Relaxed structures: P63/mmc MnSb(10-10) on Fm-3m SrS(100)

3 cells of MnSb(10-10) on 4 of SrS(100), with [1-210] along [011]; the film is strained by +3.3% and −1.4% in the plane and −1.0% along its normal. The learned potential PET-MAD placed the film on the substrate, for up to three pairs of terminations. DFT then relaxed up to 6 Å on each side of the interface, with the rest of the substrate held and the rest of the film rigid, and the same atoms of each slab alone.

The interface (24 Mn, 24 S, 24 Sb and 24 Sr atoms), relaxed in r2SCAN+rVV10:
96
Lattice="4.2603 0 0 0 17.041 0 0 0 44.8" pbc="T T F"
S 0.004 0.003 7.025
S 0.004 4.264 7.025
S 0.004 8.524 7.025
S 0.004 12.784 7.025
Sr 2.134 2.133 7.071
Sr 2.134 6.393 7.071
Sr 2.134 10.653 7.071
Sr 2.134 14.913 7.071
Sr 0.005 0.004 10.012
S 2.133 2.134 10.028
Sr 0.005 4.264 10.012
S 2.133 6.395 10.028
Sr 0.005 8.524 10.012
S 2.133 10.655 10.028
Sr 0.005 12.785 10.012
S 2.133 14.915 10.028
S 0 0 13.034
Sr 2.13 2.13 13.034
S 0 4.26 13.034
Sr 2.13 6.39 13.034
S 0 8.521 13.034
Sr 2.13 10.651 13.034
S 0 12.781 13.034
Sr 2.13 14.911 13.034
Sr 0 0 16.047
S 2.13 2.13 16.047
Sr 0 4.26 16.047
S 2.13 6.39 16.047
Sr 0 8.521 16.047
S 2.13 10.651 16.047
Sr 0 12.781 16.047
S 2.13 14.911 16.047
S 0.001 0 19.044
Sr 2.131 2.141 19.017
Sr 2.13 14.901 19.018
S 0 4.255 19.06
Sr 2.13 6.397 19.064
S 0 8.521 19.067
Sr 2.13 10.645 19.064
S 0 12.787 19.06
Sr 0.002 0 21.996
S 2.132 2.096 21.977
S 2.131 6.357 22.029
S 2.131 10.685 22.029
S 2.132 14.946 21.977
Sr 0.001 4.285 22.055
Sr 0 8.521 22.083
Sr 0.001 12.758 22.056
Sb 2.123 2.84 25.012
Sb 2.123 14.19 25.014
Sb 2.123 8.516 25.109
Mn 4.253 1.466 26.182
Mn 4.253 4.2 26.183
Mn 4.253 7.141 26.22
Mn 4.253 9.89 26.22
Mn 4.253 12.831 26.185
Mn 4.253 15.565 26.183
Sb 2.123 5.67 27.183
Sb 2.123 11.362 27.183
Sb 2.123 17.036 27.203
Sb 4.253 2.838 28.582
Sb 4.253 8.516 28.616
Sb 4.253 14.193 28.583
Mn 2.123 1.405 29.647
Mn 2.123 15.626 29.647
Mn 2.123 4.263 29.658
Mn 2.123 7.077 29.654
Mn 2.123 9.955 29.654
Mn 2.123 12.769 29.658
Sb 4.253 5.676 30.848
Sb 4.253 11.356 30.848
Sb 4.253 17.036 30.848
Sb 2.123 2.835 32.026
Sb 2.123 8.516 32.026
Sb 2.123 14.196 32.026
Mn 4.253 1.415 33.205
Mn 4.253 4.255 33.205
Mn 4.253 7.096 33.205
Mn 4.253 9.936 33.205
Mn 4.253 12.776 33.205
Mn 4.253 15.616 33.205
Sb 2.123 5.676 34.384
Sb 2.123 11.356 34.384
Sb 2.123 17.036 34.384
Sb 4.253 2.835 35.562
Sb 4.253 8.516 35.562
Sb 4.253 14.196 35.562
Mn 2.123 1.415 36.741
Mn 2.123 4.255 36.741
Mn 2.123 7.096 36.741
Mn 2.123 9.936 36.741
Mn 2.123 12.776 36.741
Mn 2.123 15.616 36.741
Sb 4.253 5.676 37.919
Sb 4.253 11.356 37.919
Sb 4.253 17.036 37.919

The strained slab of P63/mmc MnSb(10-10) alone (24 Mn and 24 Sb atoms), relaxed in r2SCAN+rVV10:
48
Lattice="4.2603 0 0 0 17.041 0 0 0 26.88" pbc="T T F"
Sb 2.122 2.835 7.04
Sb 2.122 8.515 7.04
Sb 2.122 14.196 7.04
Mn 4.252 1.468 8.19
Mn 4.252 4.203 8.19
Mn 4.252 7.148 8.19
Mn 4.252 9.883 8.19
Mn 4.252 12.828 8.19
Mn 4.252 15.563 8.19
Sb 2.122 5.675 9.203
Sb 2.122 11.355 9.203
Sb 2.122 17.036 9.203
Sb 4.252 2.835 10.606
Sb 4.252 8.515 10.606
Sb 4.252 14.196 10.606
Mn 2.122 1.399 11.659
Mn 2.122 4.271 11.659
Mn 2.122 7.079 11.659
Mn 2.122 9.951 11.659
Mn 2.122 12.76 11.659
Mn 2.122 15.632 11.659
Sb 4.252 5.675 12.851
Sb 4.252 11.355 12.851
Sb 4.252 17.036 12.851
Sb 2.122 2.835 14.029
Sb 2.122 8.515 14.029
Sb 2.122 14.196 14.029
Mn 4.252 1.415 15.208
Mn 4.252 4.255 15.208
Mn 4.252 7.095 15.208
Mn 4.252 9.935 15.208
Mn 4.252 12.776 15.208
Mn 4.252 15.616 15.208
Sb 2.122 5.675 16.386
Sb 2.122 11.355 16.386
Sb 2.122 17.036 16.386
Sb 4.252 2.835 17.565
Sb 4.252 8.515 17.565
Sb 4.252 14.196 17.565
Mn 2.122 1.415 18.744
Mn 2.122 4.255 18.744
Mn 2.122 7.095 18.744
Mn 2.122 9.935 18.744
Mn 2.122 12.776 18.744
Mn 2.122 15.616 18.744
Sb 4.252 5.675 19.922
Sb 4.252 11.355 19.922
Sb 4.252 17.036 19.922
